Relaxed surfaces of BBr3S16Mo8 (P-3)

Miller indices refer to the conventional cell with roughly a = 6.3 Å, c = 32.0 Å. A slab's termination, or an adsorbate's site, needn't be the most stable one. Unless it was free, the lattice is the bulk crystal's, which may come from another functional.

A (0001) slab (2 B, 6 Br, 16 Mo and 32 S atoms), relaxed in r2SCAN+rVV10 with the first 36 atoms held:
56
Lattice="6.3468 0 0 -3.1734 5.4965 0 0 0 43.1241" pbc="T T F"
S 1.583 0.922 14.065
S 4.756 0.91 14.065
S 0 3.664 14.067
S 3.181 3.664 14.065
Mo -0.003 1.831 15.62
Mo 3.173 1.832 15.621
Mo -1.586 4.584 15.62
Mo 1.589 4.578 15.62
S 1.585 0.918 17.176
S 4.759 0.914 17.176
S 0 3.664 17.175
S 3.176 3.664 17.176
S 0 1.832 20.285
S 3.173 1.832 20.285
S -1.587 4.58 20.285
S 1.587 4.58 20.285
Mo 1.587 0.916 21.84
Mo 4.76 0.916 21.84
Mo 0 3.664 21.84
Mo 3.173 3.664 21.84
S 0 1.832 23.396
S 3.173 1.832 23.396
S -1.587 4.58 23.396
S 1.587 4.58 23.396
S 1.587 0.916 26.503
S 4.76 0.916 26.503
S 0 3.664 26.503
S 3.173 3.664 26.503
Mo 0 1.832 28.059
Mo 3.173 1.832 28.059
Mo -1.587 4.58 28.059
Mo 1.587 4.58 28.059
S 1.587 0.916 29.614
S 4.76 0.916 29.614
S 0 3.664 29.614
S 3.173 3.664 29.614
Br 4.17 0.215 7.25
Br 1.275 1.777 7.25
B 3.173 1.832 7.253
Br 4.075 3.504 7.25
Br -0.895 1.989 10.646
B 0 3.664 10.649
Br 1.899 3.727 10.646
Br -1.003 5.278 10.646
S 0 1.832 32.723
S 3.173 1.832 32.723
S -1.587 4.58 32.723
S 1.587 4.58 32.723
Mo 1.587 0.916 34.279
Mo 4.76 0.916 34.279
Mo 0 3.664 34.279
Mo 3.173 3.664 34.279
S 0 1.832 35.835
S 3.173 1.832 35.835
S -1.587 4.58 35.835
S 1.587 4.58 35.835

A (0001) slab (2 B, 6 Br, 16 Mo and 32 S atoms), relaxed in r2SCAN+rVV10:
56
Lattice="6.3468 0 0 -3.1734 5.4965 0 0 0 43.4273" pbc="T T F"
S 1.587 0.916 7.29
S 4.76 0.916 7.29
S 0 3.664 7.29
S 3.173 3.664 7.29
Mo 0 1.832 8.846
Mo 3.173 1.832 8.846
Mo -1.587 4.58 8.846
Mo 1.587 4.58 8.846
S 1.587 0.916 10.401
S 4.76 0.916 10.401
S 0 3.664 10.401
S 3.173 3.664 10.401
S -0.003 1.832 13.51
S 3.173 1.832 13.511
S -1.585 4.583 13.51
S 1.588 4.578 13.51
Mo 1.584 0.918 15.066
Mo 4.759 0.913 15.066
Mo 0 3.664 15.065
Mo 3.177 3.665 15.066
S -0.007 1.832 16.621
S 3.173 1.832 16.619
S -1.583 4.587 16.621
S 1.59 4.574 16.621
Br 4.18 0.221 20.034
Br 1.275 1.765 20.034
B 3.173 1.832 20.031
Br 4.065 3.51 20.034
Br -0.891 1.987 23.393
B 0 3.664 23.396
Br 1.899 3.731 23.393
Br -1.007 5.275 23.393
S 1.583 0.922 26.806
S 4.756 0.91 26.806
S 0 3.664 26.808
S 3.181 3.664 26.806
Mo -0.003 1.831 28.362
Mo 3.173 1.832 28.362
Mo -1.586 4.584 28.362
Mo 1.589 4.578 28.362
S 1.585 0.918 29.918
S 4.759 0.914 29.918
S 0 3.664 29.917
S 3.176 3.664 29.918
S 0 1.832 33.026
S 3.173 1.832 33.026
S -1.587 4.58 33.026
S 1.587 4.58 33.026
Mo 1.587 0.916 34.582
Mo 4.76 0.916 34.582
Mo 0 3.664 34.582
Mo 3.173 3.664 34.582
S 0 1.832 36.137
S 3.173 1.832 36.137
S -1.587 4.58 36.137
S 1.587 4.58 36.137
